Relaxed structures: P21 HfZrO4(001) [ferroelectric hafnia (100)] on I4/mmm Ba4As2O(001)

1 cell of HfZrO4(001) on 1 of Ba4As2O(001), with [010] along [010]; the film is strained by +1.9% and +1.5% in the plane and −1.0% along its normal. The learned potential PET-MAD placed the film on the substrate, for up to three pairs of terminations. DFT then relaxed up to 6 Å on each side of the interface, with the rest of the substrate held and the rest of the film rigid, and the same atoms of each slab alone.

The interface (6 As, 12 Ba, 8 Hf, 35 O and 8 Zr atoms), relaxed in r2SCAN+rVV10:
69
Lattice="5.1361 0 0 0 5.1361 0 0 0 60.48" pbc="T T F"
Ba 0.001 0.014 7.385
As 2.565 2.566 8.117
O 0.003 0.004 9.949
Ba 2.565 0.003 10.361
Ba 5.133 2.574 10.364
As 2.568 2.568 12.855
Ba 0 0 13.533
Ba 2.568 2.568 16.115
As 0 0 16.793
Ba 2.568 0 19.134
Ba 0 2.568 19.134
O 2.568 2.568 19.134
As 0 0 21.476
Ba 2.568 2.568 22.154
Ba 0 0 24.736
As 2.568 2.568 25.414
O 5.133 5.131 27.598
Ba 2.567 0.002 27.726
Ba 0.004 2.564 27.727
As 2.576 2.574 30.15
Ba 5.117 5.11 30.629
O 1.088 1.134 32.734
O 4.049 3.986 32.821
Hf 2.57 2.554 33.126
Hf 0.055 5.133 34.01
O 3.596 1.363 34.434
O 1.498 3.693 34.363
O 1.083 1.155 35.488
O 4.296 4.198 35.676
Zr 2.804 0.395 36.267
Zr 0.395 2.822 36.504
O 2.057 3.829 37.118
O 4.142 1.459 37.477
O 1.626 1.451 37.898
O 4.71 3.844 38.307
Hf 2.902 2.799 38.844
Hf 0.332 0.404 39.166
O 2.136 4.5 39.704
O 4.188 1.794 40.196
O 1.618 1.787 40.387
O 4.72 4.534 40.896
Zr 2.889 0.402 41.445
Zr 0.325 2.817 41.759
O 2.165 3.822 42.311
O 4.192 1.431 42.816
O 1.624 1.422 43.009
O 4.71 3.845 43.503
Hf 2.902 2.8 44.04
Hf 0.332 0.405 44.362
O 2.136 4.501 44.9
O 4.188 1.795 45.392
O 1.618 1.788 45.583
O 4.72 4.536 46.091
Zr 2.889 0.403 46.64
Zr 0.325 2.819 46.955
O 2.165 3.823 47.506
O 4.202 1.445 47.949
O 1.629 1.439 48.295
O 4.654 3.886 48.677
Hf 2.931 2.828 49.263
Hf 0.339 0.383 49.561
O 1.992 4.378 50.173
O 4.211 1.737 50.47
O 1.625 1.686 51.025
O 4.52 4.413 51.278
Zr 2.956 0.362 51.976
Zr 0.331 2.861 52.099
O 1.753 4.167 52.879
O 4.185 1.663 53.046

The strained slab of P21 HfZrO4(001) [ferroelectric hafnia (100)] alone (8 Hf, 32 O and 8 Zr atoms), relaxed in r2SCAN+rVV10:
48
Lattice="5.1361 0 0 0 5.1361 0 0 0 33.6" pbc="T T F"
O 1.528 1.549 6.664
O 4.239 4.08 6.874
Hf 2.808 2.762 7.577
Hf 0.322 0.274 7.745
O 1.864 4.281 8.428
O 4.125 1.637 8.633
O 1.585 1.636 9.213
O 4.572 4.388 9.552
Zr 2.875 0.332 10.153
Zr 0.347 2.797 10.421
O 2.106 3.789 11.027
O 4.181 1.414 11.421
O 1.626 1.376 11.76
O 4.701 3.806 12.202
Hf 2.893 2.761 12.74
Hf 0.324 0.366 13.062
O 2.127 4.462 13.6
O 4.179 1.756 14.092
O 1.609 1.749 14.283
O 4.712 4.496 14.791
Zr 2.881 0.364 15.34
Zr 0.316 2.78 15.655
O 2.156 3.784 16.206
O 4.184 1.393 16.712
O 1.615 1.384 16.904
O 4.701 3.807 17.398
Hf 2.893 2.762 17.936
Hf 0.324 0.367 18.258
O 2.127 4.463 18.796
O 4.179 1.757 19.288
O 1.609 1.75 19.479
O 4.712 4.498 19.987
Zr 2.881 0.365 20.536
Zr 0.316 2.781 20.851
O 2.156 3.785 21.402
O 4.193 1.407 21.844
O 1.62 1.401 22.191
O 4.646 3.848 22.573
Hf 2.922 2.79 23.159
Hf 0.33 0.345 23.457
O 1.983 4.34 24.068
O 4.202 1.699 24.366
O 1.617 1.648 24.921
O 4.511 4.375 25.173
Zr 2.947 0.324 25.871
Zr 0.322 2.823 25.995
O 1.744 4.129 26.774
O 4.176 1.625 26.941

The interface (6 As, 12 Ba, 8 Hf, 35 O and 8 Zr atoms), relaxed in r2SCAN+rVV10:
69
Lattice="5.1361 0 0 0 5.1361 0 0 0 60.48" pbc="T T F"
Ba 0.001 0.014 7.362
As 2.565 2.566 8.095
O 0.003 0.004 9.927
Ba 2.565 0.003 10.338
Ba 5.133 2.574 10.342
As 2.568 2.568 12.832
Ba 0 0 13.511
Ba 2.568 2.568 16.092
As 0 0 16.771
Ba 2.568 0 19.112
Ba 0 2.568 19.112
O 2.568 2.568 19.112
As 0 0 21.453
Ba 2.568 2.568 22.132
Ba 0 0 24.713
As 2.568 2.568 25.392
O 5.13 0.004 27.587
Ba 0.002 2.571 27.705
Ba 2.564 5.133 27.709
As 2.571 2.559 30.13
Ba 5.108 0.028 30.617
O 1.08 4.001 32.722
O 4.057 1.155 32.82
Zr 2.566 2.581 33.156
Zr 0.06 5.134 34.026
O 1.508 1.435 34.42
O 3.589 3.788 34.474
O 1.104 3.945 35.499
O 4.29 0.947 35.71
Hf 2.815 4.724 36.278
Hf 0.414 2.299 36.527
O 2.044 1.256 37.141
O 4.153 3.674 37.46
O 1.641 3.659 37.901
O 4.749 1.315 38.316
Zr 2.918 2.319 38.865
Zr 0.353 4.734 39.18
O 2.193 0.603 39.731
O 4.221 3.348 40.236
O 1.652 3.339 40.429
O 4.738 0.626 40.923
Hf 2.93 4.717 41.46
Hf 0.361 2.322 41.782
O 2.164 1.282 42.32
O 4.216 3.712 42.812
O 1.646 3.705 43.004
O 4.749 1.317 43.512
Zr 2.918 2.32 44.061
Zr 0.353 4.736 44.376
O 2.193 0.604 44.927
O 4.221 3.349 45.432
O 1.652 3.34 45.625
O 4.738 0.627 46.118
Hf 2.93 4.718 46.656
Hf 0.361 2.323 46.978
O 2.164 1.283 47.516
O 4.234 3.707 47.954
O 1.656 3.681 48.297
O 4.699 1.29 48.689
Zr 2.951 2.291 49.298
Zr 0.346 4.755 49.563
O 2.021 0.722 50.183
O 4.186 3.461 50.501
O 1.599 3.457 51.091
O 4.469 0.81 51.296
Hf 2.932 4.813 51.98
Hf 0.292 2.318 52.148
O 1.709 1.009 52.868
O 4.142 3.541 53.059

The strained slab of P21 HfZrO4(001) [ferroelectric hafnia (100)] alone (8 Hf, 32 O and 8 Zr atoms), relaxed in r2SCAN+rVV10:
48
Lattice="5.1361 0 0 0 5.1361 0 0 0 33.6" pbc="T T F"
O 1.586 3.524 6.661
O 4.308 1.027 6.846
Zr 2.865 2.325 7.6
Zr 0.365 4.82 7.731
O 1.934 0.768 8.431
O 4.158 3.5 8.668
O 1.614 3.446 9.233
O 4.556 0.789 9.544
Hf 2.891 4.792 10.139
Hf 0.351 2.342 10.445
O 2.08 1.296 11.029
O 4.184 3.733 11.406
O 1.627 3.735 11.755
O 4.72 1.354 12.2
Zr 2.889 2.357 12.749
Zr 0.325 4.773 13.064
O 2.165 0.641 13.615
O 4.192 3.387 14.12
O 1.624 3.377 14.313
O 4.71 0.664 14.807
Hf 2.902 4.756 15.344
Hf 0.332 2.36 15.666
O 2.135 1.321 16.204
O 4.188 3.75 16.696
O 1.618 3.744 16.887
O 4.72 1.355 17.396
Zr 2.889 2.359 17.945
Zr 0.325 4.774 18.259
O 2.165 0.642 18.811
O 4.192 3.388 19.316
O 1.624 3.378 19.509
O 4.71 0.665 20.003
Hf 2.902 4.757 20.54
Hf 0.332 2.361 20.862
O 2.135 1.322 21.4
O 4.206 3.746 21.838
O 1.628 3.719 22.18
O 4.671 1.328 22.573
Zr 2.923 2.329 23.182
Zr 0.318 4.793 23.447
O 1.993 0.76 24.067
O 4.157 3.5 24.385
O 1.57 3.495 24.975
O 4.44 0.849 25.18
Hf 2.904 4.852 25.864
Hf 0.264 2.356 26.032
O 1.68 1.047 26.752
O 4.114 3.579 26.943
